Relaxed structures from a DFT study of hexafluoroacetylacetone (enol) adsorbed on bare Ru(0001)

They can include metastable forms and reference structures, such as a clean host or a free molecule. Learned potentials proposed many of the starting structures, and made any amorphous part.

A slab (C5F6H2O2Ru64), relaxed in r2SCAN+rVV10 with the first 32 atoms held:
79
Lattice="10.788 0 0 -5.394 9.3427 0 0 0 27" pbc="T T F"
Ru 0 1.557 5
Ru 2.697 1.557 5
Ru 5.394 1.557 5
Ru 8.091 1.557 5
Ru -1.349 3.893 5
Ru 1.349 3.893 5
Ru 4.045 3.893 5
Ru 6.743 3.893 5
Ru -2.697 6.229 5
Ru 0 6.229 5
Ru 2.697 6.229 5
Ru 5.394 6.229 5
Ru -4.045 8.564 5
Ru -1.349 8.564 5
Ru 1.349 8.564 5
Ru 4.045 8.564 5
Ru 1.349 0.779 7.126
Ru 4.045 0.779 7.126
Ru 6.743 0.779 7.126
Ru 9.44 0.779 7.126
Ru 0 3.114 7.126
Ru 2.697 3.114 7.126
Ru 5.394 3.114 7.126
Ru 8.091 3.114 7.126
Ru -1.349 5.45 7.126
Ru 1.349 5.45 7.126
Ru 4.045 5.45 7.126
Ru 6.743 5.45 7.126
Ru -2.697 7.786 7.126
Ru 0 7.786 7.126
Ru 2.697 7.786 7.126
Ru 5.394 7.786 7.126
Ru 8.1 1.548 9.243
Ru -1.335 3.889 9.249
Ru 1.351 3.886 9.245
Ru 6.747 3.885 9.243
Ru 0.008 6.233 9.235
Ru 2.692 6.231 9.226
Ru 5.421 6.237 9.229
Ru 1.362 8.559 9.224
Ru 0.011 1.547 9.258
Ru 2.706 1.563 9.266
Ru 5.403 1.555 9.253
Ru 4.052 3.882 9.256
Ru -2.689 6.219 9.255
Ru -4.025 8.574 9.263
Ru -1.345 8.566 9.258
Ru 4.037 8.554 9.257
Ru 1.369 0.774 11.297
Ru 4.058 0.777 11.297
Ru 6.749 0.778 11.296
Ru 9.425 0.773 11.29
Ru -0.026 3.073 11.299
Ru 2.701 3.131 11.35
Ru 5.432 3.079 11.291
Ru 8.074 3.106 11.288
Ru 6.772 5.443 11.281
Ru -1.371 5.463 11.292
Ru 4.12 5.487 11.261
Ru -2.674 7.783 11.295
Ru -0.021 7.805 11.281
Ru 5.438 7.812 11.287
Ru 1.285 5.443 11.387
Ru 2.75 7.744 11.373
O 4.084 5.868 13.27
C 3.102 6.846 13.338
C 1.477 4.871 13.413
C 1.743 6.287 13.419
O 2.515 3.913 13.527
H 3.341 4.489 13.606
F -0.079 3.133 13.799
H 0.974 6.922 13.85
F -0.767 5.183 14.112
C 0.307 4.381 14.22
F 4.647 8.429 14.195
C 3.448 7.851 14.419
F 2.531 8.83 14.52
F 0.594 4.261 15.515
F 3.527 7.257 15.626

A slab (C5F6H2O2Ru64), relaxed in r2SCAN+rVV10 with the first 32 atoms held:
79
Lattice="10.788 0 0 -5.394 9.3427 0 0 0 27" pbc="T T F"
Ru 0 1.557 5
Ru 2.697 1.557 5
Ru 5.394 1.557 5
Ru 8.091 1.557 5
Ru -1.349 3.893 5
Ru 1.349 3.893 5
Ru 4.045 3.893 5
Ru 6.743 3.893 5
Ru -2.697 6.229 5
Ru 0 6.229 5
Ru 2.697 6.229 5
Ru 5.394 6.229 5
Ru -4.045 8.564 5
Ru -1.349 8.564 5
Ru 1.349 8.564 5
Ru 4.045 8.564 5
Ru 1.349 0.779 7.126
Ru 4.045 0.779 7.126
Ru 6.743 0.779 7.126
Ru 9.44 0.779 7.126
Ru 0 3.114 7.126
Ru 2.697 3.114 7.126
Ru 5.394 3.114 7.126
Ru 8.091 3.114 7.126
Ru -1.349 5.45 7.126
Ru 1.349 5.45 7.126
Ru 4.045 5.45 7.126
Ru 6.743 5.45 7.126
Ru -2.697 7.786 7.126
Ru 0 7.786 7.126
Ru 2.697 7.786 7.126
Ru 5.394 7.786 7.126
Ru 0.009 1.54 9.228
Ru 2.694 1.545 9.25
Ru 8.093 1.553 9.245
Ru 1.381 3.901 9.228
Ru 0.005 6.221 9.245
Ru -4.039 8.566 9.23
Ru -1.342 8.561 9.241
Ru 1.358 8.56 9.247
Ru 4.061 8.552 9.239
Ru 5.4 1.558 9.255
Ru -1.352 3.892 9.262
Ru 4.069 3.892 9.259
Ru 6.766 3.884 9.258
Ru -2.687 6.222 9.253
Ru 2.702 6.227 9.251
Ru 5.408 6.216 9.258
Ru 4.029 0.764 11.286
Ru 6.695 0.763 11.295
Ru 2.754 3.131 11.283
Ru 5.401 3.127 11.291
Ru 0.066 3.16 11.251
Ru 6.755 5.445 11.297
Ru -1.357 5.494 11.297
Ru 1.367 5.47 11.279
Ru 4.056 5.457 11.294
Ru 2.692 7.746 11.29
Ru 5.408 7.744 11.284
Ru -2.693 7.792 11.295
Ru -0.012 7.763 11.288
Ru 9.409 0.697 11.373
Ru 1.341 0.847 11.38
Ru 8.134 3.091 11.383
C 0.689 1.486 13.345
C 10.248 0.68 13.419
C 8.917 1.236 13.412
O 8.643 2.568 13.4
O 0.367 2.898 13.363
H -0.6 2.987 13.639
F 6.616 0.742 13.734
H 4.964 9.034 13.855
F 2.64 8.474 14.135
C 7.88 0.468 14.199
F 2.793 1.972 14.327
C 1.673 1.242 14.472
F -3.37 9.29 14.542
F 7.88 0.812 15.485
F 1.143 1.575 15.667

The free adsorbate (C5F6H2O2), relaxed in r2SCAN+rVV10:
15
C5F6H2O2
O 2.016 -0.079 -0.504
C 1.107 0.665 -0.125
C -0.24 0.244 0.089
C -0.526 -1.07 -0.137
O 0.344 -1.957 -0.538
C -1.913 -1.657 0.057
F -2.784 -0.725 0.456
F -1.883 -2.626 0.979
F -2.359 -2.186 -1.087
C 1.441 2.139 0.174
F 1.467 2.329 1.506
F 2.617 2.489 -0.325
F 0.499 2.953 -0.334
H -1.003 0.931 0.416
H 1.217 -1.451 -0.627

A slab (C5F6H2O2Ru64), relaxed in rev-vdW-DF2 with the first 32 atoms held:
79
Lattice="10.8452 0 0 -5.4226 9.3922 0 0 0 27.1431" pbc="T T F"
Ru 0 1.565 5.026
Ru 2.711 1.565 5.026
Ru 5.423 1.565 5.026
Ru 8.134 1.565 5.026
Ru -1.356 3.914 5.026
Ru 1.356 3.914 5.026
Ru 4.066 3.914 5.026
Ru 6.779 3.914 5.026
Ru -2.711 6.262 5.026
Ru 0 6.262 5.026
Ru 2.711 6.262 5.026
Ru 5.423 6.262 5.026
Ru -4.066 8.609 5.026
Ru -1.356 8.609 5.026
Ru 1.356 8.609 5.026
Ru 4.066 8.609 5.026
Ru 1.356 0.783 7.164
Ru 4.066 0.783 7.164
Ru 6.779 0.783 7.164
Ru 9.49 0.783 7.164
Ru 0 3.131 7.164
Ru 2.711 3.131 7.164
Ru 5.423 3.131 7.164
Ru 8.134 3.131 7.164
Ru -1.356 5.479 7.164
Ru 1.356 5.479 7.164
Ru 4.066 5.479 7.164
Ru 6.779 5.479 7.164
Ru -2.711 7.827 7.164
Ru 0 7.827 7.164
Ru 2.711 7.827 7.164
Ru 5.423 7.827 7.164
Ru 0.009 1.557 9.304
Ru 2.72 1.572 9.313
Ru 5.43 1.564 9.3
Ru 8.141 1.557 9.29
Ru -1.344 3.911 9.295
Ru 1.356 3.908 9.293
Ru 4.072 3.905 9.305
Ru 6.78 3.906 9.29
Ru -2.705 6.252 9.3
Ru 0.006 6.266 9.284
Ru 2.705 6.264 9.277
Ru 5.447 6.269 9.278
Ru -4.049 8.62 9.308
Ru -1.353 8.612 9.305
Ru 1.368 8.605 9.274
Ru 4.058 8.6 9.303
Ru 8.12 3.124 11.349
Ru -1.381 5.489 11.35
Ru 4.142 5.517 11.325
Ru 6.808 5.472 11.342
Ru -0.022 7.846 11.342
Ru 5.468 7.854 11.346
Ru 1.372 0.78 11.357
Ru 4.078 0.782 11.357
Ru 6.785 0.781 11.357
Ru 9.476 0.779 11.35
Ru -0.03 3.089 11.355
Ru 2.713 3.147 11.41
Ru 5.46 3.097 11.352
Ru -2.692 7.823 11.355
Ru 2.762 7.787 11.437
Ru 1.283 5.469 11.457
O 4.095 5.902 13.337
C 3.098 6.878 13.411
C 1.481 4.877 13.493
C 1.741 6.3 13.486
O 2.536 3.924 13.587
H 3.367 4.515 13.668
H 0.964 6.934 13.924
F -0.072 3.129 13.962
C 0.331 4.388 14.346
F -0.753 5.199 14.266
F 4.632 8.466 14.33
C 3.426 7.872 14.52
F 2.49 8.849 14.624
F 0.675 4.295 15.644
F 3.484 7.247 15.727

A slab (C5F6H2O2Ru64), relaxed in vdW-DF2 with the first 32 atoms held:
79
Lattice="11.1785 0 0 -5.5893 9.6809 0 0 0 27.9774" pbc="T T F"
Ru 0 1.613 5.181
Ru 2.795 1.613 5.181
Ru 5.589 1.613 5.181
Ru 8.384 1.613 5.181
Ru -1.398 4.034 5.181
Ru 1.398 4.034 5.181
Ru 4.191 4.034 5.181
Ru 6.987 4.034 5.181
Ru -2.795 6.455 5.181
Ru 0 6.455 5.181
Ru 2.795 6.455 5.181
Ru 5.589 6.455 5.181
Ru -4.191 8.874 5.181
Ru -1.398 8.874 5.181
Ru 1.398 8.874 5.181
Ru 4.191 8.874 5.181
Ru 1.398 0.807 7.384
Ru 4.191 0.807 7.384
Ru 6.987 0.807 7.384
Ru 9.782 0.807 7.384
Ru 0 3.227 7.384
Ru 2.795 3.227 7.384
Ru 5.589 3.227 7.384
Ru 8.384 3.227 7.384
Ru -1.398 5.647 7.384
Ru 1.398 5.647 7.384
Ru 4.191 5.647 7.384
Ru 6.987 5.647 7.384
Ru -2.795 8.068 7.384
Ru 0 8.068 7.384
Ru 2.795 8.068 7.384
Ru 5.589 8.068 7.384
Ru 0.008 1.603 9.588
Ru 2.804 1.624 9.602
Ru 5.596 1.611 9.583
Ru 8.39 1.604 9.575
Ru -1.386 4.031 9.577
Ru 1.395 4.035 9.584
Ru 4.197 4.029 9.594
Ru 6.987 4.026 9.573
Ru -2.788 6.445 9.583
Ru 0.009 6.457 9.57
Ru 2.785 6.453 9.569
Ru 5.612 6.461 9.563
Ru -4.172 8.887 9.592
Ru -1.398 8.878 9.586
Ru 1.412 8.867 9.56
Ru 4.178 8.863 9.588
Ru 1.414 0.806 11.702
Ru 4.204 0.803 11.702
Ru 6.993 0.803 11.702
Ru 9.765 0.803 11.695
Ru -0.039 3.178 11.695
Ru 2.796 3.232 11.748
Ru 5.628 3.19 11.696
Ru 8.37 3.22 11.694
Ru 7.02 5.636 11.686
Ru -1.421 5.656 11.691
Ru 4.281 5.689 11.678
Ru -2.775 8.063 11.699
Ru -0.026 8.091 11.679
Ru 5.642 8.096 11.685
Ru 1.304 5.629 11.848
Ru 2.838 8.025 11.794
O 4.202 6.139 13.73
C 3.164 7.068 13.858
C 1.548 5.052 13.979
C 1.823 6.462 13.98
O 2.596 4.063 14.064
H 3.437 4.584 14.174
F -0.034 3.29 14.437
H 1.042 7.097 14.381
F -0.71 5.387 14.745
F 4.685 8.734 14.734
C 0.386 4.56 14.825
C 3.488 8.092 14.951
F 2.513 9.059 15.065
F 0.722 4.462 16.145
F 3.59 7.488 16.188
